Relaxed surfaces of Ga7AsN8 (Cm)

Miller indices refer to the conventional cell with roughly a = 46.5 Å, b = 3.2 Å, c = 5.1 Å, beta = 92.5°. A slab's termination, or an adsorbate's site, needn't be the most stable one. Unless it was free, the lattice is the bulk crystal's, which may come from another functional.

A (100) slab (2 As, 14 Ga and 16 N atoms), relaxed in r2SCAN+rVV10:
32
Lattice="3.1725 0 0 0 5.1389 0 0 0 34.5744" pbc="T T F"
As 0 3.066 6.959
N 0 4.808 7.377
Ga 1.586 0.419 8.09
N 1.586 2.417 8.057
Ga 1.586 3.112 9.927
N 1.586 5.045 9.971
N 0 2.474 10.833
Ga 0 0.529 10.866
Ga 0 3.105 12.68
N 0 5.045 12.702
Ga 1.586 0.533 13.615
N 1.586 2.475 13.599
Ga 1.586 3.103 15.437
N 1.586 5.044 15.448
Ga 0 0.533 16.366
N 0 2.475 16.356
Ga 0 3.103 18.191
N 0 5.044 18.201
Ga 1.586 0.534 19.12
N 1.586 2.475 19.108
Ga 1.586 3.102 20.942
N 1.586 5.044 20.958
Ga 0 0.535 21.877
N 0 2.475 21.854
Ga 0 3.099 23.69
N 0 5.043 23.724
Ga 1.586 0.542 24.63
N 1.586 2.476 24.585
Ga 1.586 2.988 26.466
N 1.586 4.987 26.499
N 0 2.238 27.18
As 0 0.496 27.598
